Relaxed structures: Fm-3m ScAs(100) on Pnma IrSi(011)

8 cells of ScAs(100) on 3 of IrSi(011), with [001] along [100]; the film is strained by +1.1% and −3.5% in the plane and +0.7% along its normal. The learned potential PET-MAD placed the film on the substrate, for up to three pairs of terminations. DFT then relaxed up to 6 Å on each side of the interface, with the rest of the substrate held and the rest of the film rigid, and the same atoms of each slab alone.

The interface (40 As, 48 Ir, 40 Sc and 48 Si atoms), relaxed in r2SCAN+rVV10:
176
Lattice="5.5291 0 0 0 21.1134 0 0 0 38.4" pbc="T T F"
Si 1.788 1.014 7.62
Si 0.975 4.537 7.623
Si 1.788 8.051 7.62
Si 0.975 11.574 7.623
Si 1.788 15.089 7.62
Si 0.975 18.612 7.623
Ir 2.784 3.061 8.249
Ir 2.784 10.099 8.249
Ir 2.784 17.136 8.249
Ir 5.508 6.583 8.253
Ir 5.508 13.62 8.253
Ir 5.508 20.658 8.253
Ir 0.074 2.496 8.465
Ir 2.689 6.018 8.475
Ir 0.074 9.534 8.465
Ir 2.689 13.055 8.475
Ir 0.074 16.572 8.465
Ir 2.689 20.093 8.475
Si 3.812 1.033 9.124
Si 4.481 4.549 9.129
Si 3.812 8.07 9.124
Si 4.481 11.587 9.129
Si 3.812 15.108 9.124
Si 4.481 18.624 9.129
Si 1.733 2.49 10.271
Si 1.025 6.008 10.275
Si 1.733 9.528 10.271
Si 1.025 13.046 10.275
Si 1.733 16.566 10.271
Si 1.025 20.084 10.275
Ir 0.002 0.98 11.07
Ir 2.757 4.497 11.07
Ir 0.002 8.018 11.07
Ir 2.757 11.535 11.07
Ir 0.002 15.056 11.07
Ir 2.757 18.573 11.07
Ir 2.779 0.499 11.254
Ir 5.511 4.019 11.26
Ir 2.779 7.537 11.254
Ir 5.511 11.057 11.26
Ir 2.779 14.575 11.254
Ir 5.511 18.095 11.26
Si 3.754 2.514 12.079
Si 4.536 6.035 12.08
Si 3.754 9.552 12.079
Si 4.536 13.073 12.08
Si 3.754 16.59 12.079
Si 4.536 20.111 12.08
Si 1.007 0.426 13.149
Si 1.739 3.933 13.13
Si 0.992 7.496 13.141
Si 1.724 11.001 13.149
Si 1.017 14.513 13.134
Si 1.755 18.071 13.146
Ir 2.779 5.976 13.816
Ir 5.516 16.569 13.85
Ir 5.525 2.462 13.884
Ir 5.488 9.527 13.949
Ir 2.765 13.028 13.925
Ir 2.745 20.075 13.959
Ir 2.749 16.07 14.124
Ir 0.026 5.531 14.214
Ir 2.717 8.987 14.155
Ir 5.518 12.57 14.186
Ir 5.5 19.599 14.212
Ir 2.76 1.983 14.279
Si 3.85 4.036 14.9
Si 4.528 14.624 14.885
Si 4.518 0.497 15.046
Si 4.399 7.537 14.956
Si 3.724 11.018 15.006
Si 3.749 18.075 15.037
Si 1.776 5.711 16.003
Si 1.721 12.575 16.041
Si 1.05 16.189 16.002
Si 0.999 2.124 16.064
Si 1.049 9.169 16.104
Si 1.725 19.74 16.105
Ir 2.821 14.7 16.688
Ir 5.427 11.179 16.793
Ir 2.745 3.603 16.911
Ir 0.018 4.225 16.907
Ir 0.008 7.107 16.944
Ir 5.527 18.18 16.891
Ir 2.759 7.74 17.027
Ir 0.058 14.066 16.962
Ir 0.029 0.172 17.206
Ir 2.746 0.651 17.157
Ir 2.676 10.651 17.209
Ir 2.741 17.715 17.27
Si 3.712 5.646 17.575
Si 3.705 12.727 17.56
Si 4.544 16.118 17.552
Si 3.846 19.724 17.569
Si 4.523 2.249 17.652
Si 4.613 9.18 17.718
As 5.372 14.707 19.545
As 5.458 3.934 19.575
As 2.626 6.636 19.598
Sc 0.008 11.885 19.551
Sc 2.55 14.673 19.555
As 2.618 1.335 19.697
Sc 2.644 3.959 19.748
Sc 5.42 6.67 19.709
As 2.715 11.937 19.657
As 5.171 19.927 19.715
Sc 2.596 9.264 19.82
As 2.434 17.26 19.833
Sc 2.336 19.851 19.812
Sc 5.231 17.337 19.92
Sc 5.436 1.361 20.049
As 5.377 9.284 19.969
As 5.393 11.968 22.426
As 2.581 14.578 22.422
Sc 2.601 1.375 22.542
As 2.609 4.022 22.469
Sc 5.371 4.038 22.545
As 5.386 6.648 22.472
Sc 2.623 6.651 22.541
As 2.587 9.304 22.508
Sc 2.625 11.969 22.527
Sc 5.346 14.58 22.529
Sc 2.552 17.22 22.526
As 2.537 19.865 22.517
As 5.357 1.393 22.606
Sc 5.349 9.313 22.597
As 5.314 17.226 22.552
Sc 5.301 19.862 22.593
As 2.588 1.387 25.256
Sc 5.353 1.387 25.256
Sc 2.588 4.026 25.256
As 5.353 4.026 25.256
As 2.588 6.665 25.256
Sc 5.353 6.665 25.256
Sc 2.588 9.305 25.256
As 5.353 9.305 25.256
As 2.588 11.944 25.256
Sc 5.353 11.944 25.256
Sc 2.588 14.583 25.256
As 5.353 14.583 25.256
As 2.588 17.222 25.256
Sc 5.353 17.222 25.256
Sc 2.588 19.861 25.256
As 5.353 19.861 25.256
Sc 2.587 1.388 28.006
As 5.35 1.389 27.983
As 2.586 4.028 27.983
Sc 5.352 4.027 28.006
Sc 2.587 6.667 28.006
As 5.35 6.667 27.983
As 2.586 9.306 27.983
Sc 5.352 9.306 28.006
Sc 2.587 11.945 28.006
As 5.35 11.945 27.983
As 2.586 14.585 27.983
Sc 5.352 14.584 28.006
Sc 2.587 17.223 28.006
As 5.35 17.224 27.983
As 2.586 19.863 27.983
Sc 5.352 19.863 28.006
Sc 5.349 1.392 30.633
Sc 2.585 4.031 30.633
Sc 5.349 6.67 30.633
Sc 2.585 9.31 30.633
Sc 5.349 11.949 30.633
Sc 2.585 14.588 30.633
Sc 5.349 17.227 30.633
Sc 2.585 19.866 30.633
As 2.588 1.39 30.823
As 5.352 4.03 30.823
As 2.588 6.669 30.823
As 5.352 9.308 30.823
As 2.588 11.947 30.823
As 5.352 14.586 30.823
As 2.588 17.226 30.823
As 5.352 19.865 30.823

The strained slab of Fm-3m ScAs(100) alone (40 As and 40 Sc atoms), relaxed in r2SCAN+rVV10:
80
Lattice="5.5291 0 0 0 21.1134 0 0 0 25.6" pbc="T T F"
As 2.584 1.453 7.234
As 5.348 4.092 7.233
As 2.584 6.732 7.233
As 5.348 9.371 7.239
As 2.583 12.01 7.233
As 5.348 14.65 7.232
As 2.583 17.288 7.234
As 5.348 19.927 7.232
Sc 5.345 1.455 7.425
Sc 2.581 4.094 7.423
Sc 5.346 6.733 7.424
Sc 2.581 9.372 7.425
Sc 5.344 12.013 7.424
Sc 2.58 14.651 7.423
Sc 5.345 17.291 7.425
Sc 2.58 19.929 7.423
Sc 2.581 1.452 10.048
Sc 5.348 4.09 10.05
Sc 2.583 6.729 10.048
Sc 5.348 9.369 10.045
Sc 2.581 12.008 10.048
Sc 5.346 14.647 10.048
Sc 2.582 17.286 10.049
Sc 5.344 19.925 10.048
As 5.346 1.451 10.073
As 2.583 4.09 10.073
As 5.347 6.729 10.073
As 2.583 9.369 10.074
As 5.346 12.009 10.073
As 2.583 14.647 10.072
As 5.346 17.287 10.074
As 2.581 19.926 10.073
As 2.585 1.45 12.801
Sc 5.35 1.45 12.801
Sc 2.585 4.089 12.801
As 5.35 4.089 12.801
As 2.585 6.728 12.801
Sc 5.35 6.728 12.801
Sc 2.585 9.367 12.801
As 5.35 9.367 12.801
As 2.585 12.007 12.801
Sc 5.35 12.007 12.801
Sc 2.585 14.646 12.801
As 5.35 14.646 12.801
As 2.585 17.285 12.801
Sc 5.35 17.285 12.801
Sc 2.585 19.924 12.801
As 5.35 19.924 12.801
As 5.347 1.452 15.528
As 2.583 4.091 15.528
As 5.347 6.73 15.528
As 2.583 9.369 15.528
As 5.347 12.008 15.528
As 2.583 14.647 15.528
As 5.347 17.287 15.528
As 2.583 19.926 15.528
Sc 2.584 1.451 15.551
Sc 5.349 4.09 15.551
Sc 2.584 6.73 15.551
Sc 5.349 9.369 15.551
Sc 2.584 12.008 15.551
Sc 5.349 14.647 15.551
Sc 2.584 17.286 15.551
Sc 5.349 19.925 15.551
Sc 5.346 1.455 18.177
Sc 2.582 4.094 18.177
Sc 5.346 6.733 18.177
Sc 2.582 9.373 18.177
Sc 5.346 12.012 18.177
Sc 2.582 14.651 18.177
Sc 5.346 17.29 18.177
Sc 2.582 19.929 18.177
As 2.585 1.453 18.368
As 5.349 4.093 18.368
As 2.585 6.732 18.368
As 5.349 9.371 18.368
As 2.585 12.01 18.368
As 5.349 14.649 18.368
As 2.585 17.288 18.368
As 5.349 19.927 18.368
